Relaxed structures: GaTaO4

In GaTaO4, one Ga atom in 8 was replaced by Si or In. All runs used one cell of 48 atoms, in which the atoms and the lattice relaxed.

GaTaO4 (Pbcn), relaxed in r2SCAN:
{"group": "Pbcn", "cell": {"a": 4.504, "b": 11.585, "c": 4.851}, "sites": [["Ga", "4c", 0, 0.0667, 0.25], ["O", "8d", 0.2298, 0.191, 0.0752], ["O", "8d", 0.2411, 0.0599, 0.5818], ["Ta", "4c", 0, 0.3297, 0.25]]}

Si substituting for Ga in GaTaO4 (Pbcn), 1 in 8, relaxed in r2SCAN:
48
Lattice="-4.4952 0 -4.833 4.4949 0 -4.8327 0 -11.5273 0" pbc="T T T"
Ta 0.002 -3.788 -8.458
Ga 0.003 -0.749 -8.436
O -1.214 -7.996 -7.623
O -1.161 -5.071 -7.644
O -1.02 -2.185 -7.608
O -1.032 -10.811 -7.523
O 1.164 -6.487 -6.855
O 1.211 -3.544 -6.884
O 0.977 -9.491 -6.813
O 1.017 -0.563 -6.768
Si 0 -10.768 -6.041
Ta 0 -7.755 -6.041
Ga -2.246 -4.987 -6.043
Ga 2.246 -4.987 -6.039
Ta -2.242 -1.942 -6.042
Ta 2.242 -1.942 -6.04
O -0.978 -9.491 -5.269
O -1.017 -0.563 -5.314
O 3.464 -9.343 -5.188
O -1.165 -6.487 -5.227
O 3.328 -6.452 -5.226
O -1.211 -3.544 -5.198
O 3.275 -3.521 -5.202
O 3.397 -0.671 -5.198
O 1.031 -10.811 -4.56
O -3.26 -8.006 -4.471
O 1.214 -7.996 -4.46
O -3.436 -2.163 -4.454
O 1.02 -2.185 -4.474
O -3.419 -10.854 -4.437
O -3.327 -5.077 -4.44
O 1.161 -5.071 -4.438
Ta -2.248 -9.58 -3.625
Ta 2.247 -9.571 -3.625
Ga -2.248 -6.535 -3.625
Ga 2.247 -6.535 -3.625
Ta -0.003 -3.788 -3.624
Ga -0.004 -0.749 -3.646
O -1.076 -10.854 -2.813
O -1.236 -8.006 -2.778
O -1.168 -5.077 -2.809
O -1.06 -2.163 -2.795
O 1.031 -9.343 -2.061
O 1.098 -0.671 -2.052
O 1.167 -6.452 -2.024
O 1.219 -3.521 -2.047
Ga 0 -10.772 -1.208
Ta 0 -7.735 -1.208

Si substituting for Ga in GaTaO4 (Pbcn), 1 in 8, relaxed in PBEsol:
48
Lattice="-4.4915 0 -4.8363 4.4917 0 -4.8364 0 -11.5403 0" pbc="T T T"
Ta 0.002 -3.785 -8.465
Ga 0.003 -0.751 -8.442
O -1.158 -5.075 -7.652
O -1.21 -8.013 -7.627
O -1.021 -2.193 -7.612
O -1.035 -10.817 -7.528
O 1.161 -6.5 -6.859
O 1.208 -3.541 -6.89
O 0.98 -9.497 -6.822
O 1.02 -0.565 -6.77
Si 0 -10.78 -6.045
Ta 0 -7.771 -6.045
Ga -2.244 -4.991 -6.048
Ga 2.244 -4.991 -6.043
Ta -2.239 -1.95 -6.044
Ta 2.24 -1.95 -6.047
O -0.98 -9.497 -5.269
O -1.02 -0.565 -5.321
O 3.461 -9.348 -5.19
O -1.161 -6.5 -5.232
O 3.328 -6.465 -5.231
O -1.207 -3.541 -5.201
O 3.275 -3.517 -5.204
O 3.391 -0.673 -5.202
O 1.035 -10.817 -4.563
O -3.259 -8.021 -4.476
O 1.211 -8.013 -4.464
O -3.431 -2.171 -4.457
O 1.021 -2.193 -4.479
O -3.414 -10.864 -4.437
O -3.327 -5.08 -4.443
O 1.158 -5.075 -4.439
Ta -2.246 -9.584 -3.627
Ta 2.246 -9.58 -3.627
Ga -2.246 -6.541 -3.627
Ga 2.246 -6.545 -3.627
Ta -0.002 -3.785 -3.626
Ga -0.003 -0.751 -3.649
O -1.078 -10.864 -2.818
O -1.232 -8.021 -2.779
O -1.164 -5.08 -2.812
O -1.061 -2.171 -2.797
O 1.031 -9.348 -2.065
O 1.216 -3.517 -2.05
O 1.101 -0.673 -2.052
O 1.164 -6.465 -2.024
Ga 0 -10.785 -1.209
Ta 0 -7.751 -1.209

Si substituting for Ga in GaTaO4 (Pbcn), 1 in 8, relaxed in HSE06:
48
Lattice="-4.4903 0 -4.8298 4.4896 0 -4.8292 0 -11.5217 0" pbc="T T T"
Ta 0.003 -3.784 -8.453
Ga 0.003 -0.746 -8.428
O -1.216 -7.995 -7.614
O -1.159 -5.063 -7.642
O -1.016 -2.186 -7.599
O -1.032 -10.803 -7.518
O 1.212 -3.538 -6.884
O 0.973 -9.487 -6.809
O 1.162 -6.489 -6.849
O 1.015 -0.564 -6.76
Si 0 -10.764 -6.037
Ta 0 -7.757 -6.037
Ga -2.242 -4.985 -6.039
Ga 2.242 -4.985 -6.035
Ta -2.24 -1.941 -6.04
Ta 2.24 -1.941 -6.034
O -0.974 -9.487 -5.264
O -1.016 -0.564 -5.314
O 3.463 -9.337 -5.181
O -1.163 -6.489 -5.225
O 3.325 -6.452 -5.224
O -1.213 -3.538 -5.19
O 3.268 -3.515 -5.195
O 3.392 -0.675 -5.196
O 1.031 -10.803 -4.555
O -3.252 -8.006 -4.473
O 1.216 -7.995 -4.459
O -3.435 -2.164 -4.455
O 1.015 -2.186 -4.475
O -3.416 -10.847 -4.431
O -3.324 -5.07 -4.435
O 1.158 -5.063 -4.432
Ta -2.245 -9.575 -3.622
Ta 2.245 -9.562 -3.622
Ga -2.245 -6.533 -3.622
Ga 2.245 -6.531 -3.622
Ta -0.004 -3.784 -3.621
Ga -0.004 -0.746 -3.645
O -1.075 -10.847 -2.814
O -1.238 -8.006 -2.771
O -1.166 -5.07 -2.81
O -1.056 -2.164 -2.789
O 1.027 -9.337 -2.063
O 1.165 -6.452 -2.02
O 1.222 -3.515 -2.049
O 1.097 -0.675 -2.048
Ga 0 -10.766 -1.207
Ta 0 -7.734 -1.207

In substituting for Ga in GaTaO4 (Pbcn), 1 in 8, relaxed in r2SCAN:
48
Lattice="-4.5091 0 -4.8817 4.5097 0 -4.8822 0 -11.6802 0" pbc="T T T"
Ga 0.017 -0.815 -8.605
Ta 0.012 -3.863 -8.525
O -1.11 -11.01 -7.85
O -1.218 -8.057 -7.676
O -1.17 -5.144 -7.724
O -1.038 -2.237 -7.696
O 1.071 -9.32 -6.995
O 1.22 -3.632 -6.955
O 1.139 -0.815 -7.011
O 1.172 -6.502 -6.924
In 0 -10.923 -6.102
Ta 0 -7.766 -6.102
Ga -2.269 -5.069 -6.107
Ga 2.27 -5.069 -6.098
Ta -2.27 -2.034 -6.127
Ta 2.271 -2.034 -6.078
O 3.465 -9.432 -5.26
O -1.171 -6.502 -5.28
O 3.342 -6.539 -5.278
O -1.219 -3.632 -5.25
O 3.426 -0.708 -5.319
O -1.071 -9.32 -5.21
O 3.286 -3.632 -5.243
O -1.139 -0.815 -5.194
O -3.413 -10.953 -4.483
O 1.219 -8.057 -4.529
O -3.305 -8.034 -4.516
O -3.346 -5.137 -4.48
O 1.171 -5.144 -4.481
O -3.498 -2.277 -4.538
O 1.039 -2.237 -4.509
O 1.111 -11.01 -4.355
Ta -2.254 -9.653 -3.661
Ta 2.255 -9.657 -3.662
Ga -2.254 -6.608 -3.661
Ga 2.255 -6.607 -3.662
Ta -0.011 -3.863 -3.68
Ga -0.017 -0.815 -3.6
O -1.096 -10.953 -2.84
O -1.204 -8.034 -2.806
O -1.163 -5.137 -2.842
O -1.011 -2.277 -2.784
O 1.045 -9.432 -2.063
O 1.224 -3.632 -2.08
O 1.168 -6.539 -2.045
O 1.084 -0.708 -2.004
Ga 0 -10.874 -1.22
Ta 0 -7.817 -1.22

In substituting for Ga in GaTaO4 (Pbcn), 1 in 8, relaxed in PBEsol:
48
Lattice="-4.5071 0 -4.8849 4.5076 0 -4.8854 0 -11.6857 0" pbc="T T T"
Ga 0.019 -0.815 -8.611
Ta 0.012 -3.858 -8.531
O -1.11 -11.013 -7.857
O -1.216 -8.068 -7.68
O -1.167 -5.144 -7.73
O -1.039 -2.244 -7.701
O 1.073 -9.318 -6.998
O 1.217 -3.626 -6.96
O 1.14 -0.817 -7.016
O 1.169 -6.508 -6.929
In 0 -10.928 -6.106
Ta 0 -7.778 -6.106
Ga -2.268 -5.071 -6.111
Ga 2.268 -5.071 -6.102
Ta -2.268 -2.041 -6.132
Ta 2.269 -2.041 -6.08
O 3.461 -9.431 -5.263
O -1.168 -6.508 -5.284
O 3.342 -6.546 -5.282
O -1.216 -3.626 -5.253
O 3.422 -0.71 -5.324
O -1.072 -9.318 -5.214
O 3.287 -3.628 -5.245
O -1.14 -0.817 -5.197
O -3.408 -10.955 -4.486
O 1.216 -8.068 -4.533
O -3.305 -8.046 -4.52
O -3.347 -5.137 -4.483
O 1.168 -5.144 -4.483
O -3.493 -2.284 -4.543
O 1.039 -2.244 -4.512
O 1.111 -11.013 -4.356
Ta -2.253 -9.652 -3.664
Ta 2.254 -9.653 -3.664
Ga -2.253 -6.612 -3.664
Ga 2.254 -6.61 -3.664
Ta -0.011 -3.858 -3.682
Ga -0.018 -0.815 -3.602
O -1.099 -10.955 -2.842
O -1.202 -8.046 -2.808
O -1.16 -5.137 -2.844
O -1.014 -2.284 -2.784
O 1.047 -9.431 -2.065
O 1.221 -3.628 -2.083
O 1.165 -6.546 -2.046
O 1.086 -0.71 -2.004
Ga 0 -10.878 -1.221
Ta 0 -7.828 -1.221

In substituting for Ga in GaTaO4 (Pbcn), 1 in 8, relaxed in HSE06:
48
Lattice="-4.5049 0 -4.8774 4.5057 0 -4.8781 0 -11.6755 0" pbc="T T T"
Ga 0.017 -0.814 -8.597
Ta 0.011 -3.86 -8.518
O -1.109 -10.999 -7.843
O -1.221 -8.057 -7.666
O -1.168 -5.138 -7.72
O -1.034 -2.239 -7.685
O 1.066 -9.317 -6.993
O 1.222 -3.627 -6.953
O 1.137 -0.816 -7
O 1.17 -6.503 -6.916
In 0 -10.918 -6.097
Ta 0 -7.766 -6.097
Ga -2.267 -5.066 -6.102
Ga 2.268 -5.066 -6.093
Ta -2.267 -2.035 -6.12
Ta 2.268 -2.035 -6.075
O 3.465 -9.426 -5.252
O -1.169 -6.503 -5.279
O 3.34 -6.54 -5.276
O 3.421 -0.712 -5.316
O -1.065 -9.317 -5.202
O -1.221 -3.627 -5.242
O 3.28 -3.627 -5.235
O -1.136 -0.816 -5.195
O -3.409 -10.945 -4.476
O 1.222 -8.057 -4.529
O -3.298 -8.034 -4.516
O -3.344 -5.131 -4.474
O 1.169 -5.138 -4.475
O -3.497 -2.277 -4.537
O 1.035 -2.239 -4.509
O 1.11 -10.999 -4.352
Ta 2.253 -9.652 -3.659
Ta -2.252 -9.647 -3.658
Ga -2.252 -6.605 -3.658
Ga 2.253 -6.605 -3.659
Ta -0.01 -3.86 -3.677
Ga -0.016 -0.814 -3.598
O -1.096 -10.945 -2.84
O -1.207 -8.034 -2.8
O -1.161 -5.131 -2.842
O -1.007 -2.277 -2.779
O 1.04 -9.426 -2.065
O 1.226 -3.627 -2.082
O 1.166 -6.54 -2.041
O 1.085 -0.712 -2.001
Ga 0 -10.869 -1.219
Ta 0 -7.815 -1.219
